Relaxed structures from a DFT study of cyclo[CCCH2CHCCCH2CH] adsorbed on Ir(111)

They can include metastable forms and reference structures, such as a clean host or a free molecule. Learned potentials proposed many of the starting structures, and made any amorphous part.

A slab (C8H6Ir96), relaxed in rev-vdW-DF2 with the first 64 atoms held:
110
Lattice="10.9144 0 0 -5.4572 9.4522 0 0 0 27.5" pbc="T T F"
Ir 1.364 0.788 6
Ir 4.093 0.788 6
Ir 6.822 0.788 6
Ir 9.55 0.788 6
Ir 0 3.151 6
Ir 2.729 3.151 6
Ir 5.457 3.151 6
Ir 8.186 3.151 6
Ir -1.364 5.514 6
Ir 1.364 5.514 6
Ir 4.093 5.514 6
Ir 6.822 5.514 6
Ir -2.729 7.877 6
Ir 0 7.877 6
Ir 2.729 7.877 6
Ir 5.457 7.877 6
Ir 0 0 8.228
Ir 2.729 0 8.228
Ir 5.457 0 8.228
Ir 8.186 0 8.228
Ir -1.364 2.363 8.228
Ir 1.364 2.363 8.228
Ir 4.093 2.363 8.228
Ir 6.822 2.363 8.228
Ir -2.729 4.726 8.228
Ir 0 4.726 8.228
Ir 2.729 4.726 8.228
Ir 5.457 4.726 8.228
Ir -4.093 7.089 8.228
Ir -1.364 7.089 8.228
Ir 1.364 7.089 8.228
Ir 4.093 7.089 8.228
Ir 0 1.575 10.456
Ir 2.729 1.575 10.456
Ir 5.457 1.575 10.456
Ir 8.186 1.575 10.456
Ir -1.364 3.938 10.456
Ir 1.364 3.938 10.456
Ir 4.093 3.938 10.456
Ir 6.822 3.938 10.456
Ir -2.729 6.301 10.456
Ir 0 6.301 10.456
Ir 2.729 6.301 10.456
Ir 5.457 6.301 10.456
Ir -4.093 8.665 10.456
Ir -1.364 8.665 10.456
Ir 1.364 8.665 10.456
Ir 4.093 8.665 10.456
Ir 1.364 0.788 12.684
Ir 4.093 0.788 12.684
Ir 6.822 0.788 12.684
Ir 9.55 0.788 12.684
Ir 0 3.151 12.684
Ir 2.729 3.151 12.684
Ir 5.457 3.151 12.684
Ir 8.186 3.151 12.684
Ir -1.364 5.514 12.684
Ir 1.364 5.514 12.684
Ir 4.093 5.514 12.684
Ir 6.822 5.514 12.684
Ir -2.729 7.877 12.684
Ir 0 7.877 12.684
Ir 2.729 7.877 12.684
Ir 5.457 7.877 12.684
Ir 2.738 0.018 14.918
Ir 5.463 0.015 14.91
Ir -1.357 2.358 14.895
Ir 1.379 2.363 14.907
Ir 4.097 2.354 14.918
Ir 6.822 2.357 14.896
Ir -2.722 4.738 14.879
Ir 0.001 4.742 14.88
Ir 2.732 4.722 14.898
Ir 5.463 4.716 14.9
Ir -1.356 7.103 14.898
Ir 1.375 7.086 14.906
Ir 4.102 7.053 14.938
Ir 6.817 7.081 14.907
Ir 2.735 9.436 14.902
Ir 5.462 9.438 14.895
Ir -0.02 1.537 17.075
Ir 8.228 1.539 17.079
Ir -1.353 3.943 17.064
Ir 1.281 3.91 17.098
Ir 6.938 3.914 17.104
Ir -2.69 6.321 17.067
Ir -0.01 6.319 17.072
Ir 4.105 8.647 17.093
Ir -4.087 8.663 17.082
Ir -1.353 8.678 17.081
Ir 1.375 8.66 17.088
Ir 2.678 1.538 17.249
Ir 5.512 1.563 17.215
Ir 4.103 3.947 17.186
Ir 2.703 6.299 17.199
Ir 5.534 6.33 17.238
C 2.459 3.829 18.713
C 5.744 4.035 18.702
C 5.087 2.775 18.809
C 3.13 5.086 18.805
C 2.711 2.461 19.244
C 5.508 5.407 19.229
H 1.883 2.034 19.827
H 6.338 5.823 19.818
C 4.101 2.305 19.862
C 4.118 5.563 19.854
H 4.29 1.249 20.105
H 3.926 6.619 20.092
H 4.202 2.886 20.798
H 4.025 4.987 20.793

A slab (C8H6Ir96), relaxed in rev-vdW-DF2 with the first 64 atoms held:
110
Lattice="10.9144 0 0 -5.4572 9.4522 0 0 0 27.5" pbc="T T F"
Ir 1.364 0.788 6
Ir 4.093 0.788 6
Ir 6.822 0.788 6
Ir 9.55 0.788 6
Ir 0 3.151 6
Ir 2.729 3.151 6
Ir 5.457 3.151 6
Ir 8.186 3.151 6
Ir -1.364 5.514 6
Ir 1.364 5.514 6
Ir 4.093 5.514 6
Ir 6.822 5.514 6
Ir -2.729 7.877 6
Ir 0 7.877 6
Ir 2.729 7.877 6
Ir 5.457 7.877 6
Ir 0 0 8.228
Ir 2.729 0 8.228
Ir 5.457 0 8.228
Ir 8.186 0 8.228
Ir -1.364 2.363 8.228
Ir 1.364 2.363 8.228
Ir 4.093 2.363 8.228
Ir 6.822 2.363 8.228
Ir -2.729 4.726 8.228
Ir 0 4.726 8.228
Ir 2.729 4.726 8.228
Ir 5.457 4.726 8.228
Ir -4.093 7.089 8.228
Ir -1.364 7.089 8.228
Ir 1.364 7.089 8.228
Ir 4.093 7.089 8.228
Ir 0 1.575 10.456
Ir 2.729 1.575 10.456
Ir 5.457 1.575 10.456
Ir 8.186 1.575 10.456
Ir -1.364 3.938 10.456
Ir 1.364 3.938 10.456
Ir 4.093 3.938 10.456
Ir 6.822 3.938 10.456
Ir -2.729 6.301 10.456
Ir 0 6.301 10.456
Ir 2.729 6.301 10.456
Ir 5.457 6.301 10.456
Ir -4.093 8.665 10.456
Ir -1.364 8.665 10.456
Ir 1.364 8.665 10.456
Ir 4.093 8.665 10.456
Ir 1.364 0.788 12.684
Ir 4.093 0.788 12.684
Ir 6.822 0.788 12.684
Ir 9.55 0.788 12.684
Ir 0 3.151 12.684
Ir 2.729 3.151 12.684
Ir 5.457 3.151 12.684
Ir 8.186 3.151 12.684
Ir -1.364 5.514 12.684
Ir 1.364 5.514 12.684
Ir 4.093 5.514 12.684
Ir 6.822 5.514 12.684
Ir -2.729 7.877 12.684
Ir 0 7.877 12.684
Ir 2.729 7.877 12.684
Ir 5.457 7.877 12.684
Ir 2.725 0.002 14.884
Ir 10.905 0.002 14.905
Ir 1.357 2.382 14.905
Ir 4.091 2.368 14.903
Ir 6.831 2.366 14.9
Ir 9.547 2.367 14.902
Ir -2.716 4.742 14.93
Ir -0.008 4.702 14.904
Ir 2.731 4.731 14.915
Ir 5.469 4.738 14.905
Ir -4.076 7.078 14.93
Ir -1.373 7.079 14.889
Ir 1.377 7.088 14.872
Ir 4.094 7.094 14.895
Ir 0.01 9.44 14.912
Ir 2.719 9.439 14.909
Ir 0.029 6.327 16.999
Ir -1.408 8.739 17.038
Ir 8.172 1.549 17.081
Ir 0.001 1.568 17.075
Ir 2.724 1.591 17.076
Ir 5.47 1.584 17.088
Ir 4.139 3.917 17.083
Ir 6.812 3.934 17.08
Ir 5.459 6.303 17.093
Ir -4.117 8.693 17.075
Ir 4.091 8.666 17.088
Ir -1.354 3.899 17.168
Ir 1.401 3.915 17.19
Ir 2.786 6.291 17.175
Ir 1.343 8.651 17.27
Ir -2.697 6.381 17.37
C 1.427 6.12 18.709
C 0.632 7.311 18.773
C -1.17 4.57 19.054
C -1.968 5.653 19.139
C 1.297 4.726 19.208
C -1.879 7.016 19.467
H 2.198 4.375 19.73
C -0.487 7.641 19.761
H -0.591 8.733 19.84
C 0.005 4.281 19.934
H -2.712 7.524 19.96
H 0.099 3.202 20.136
H -0.204 7.279 20.771
H -0.094 4.802 20.906
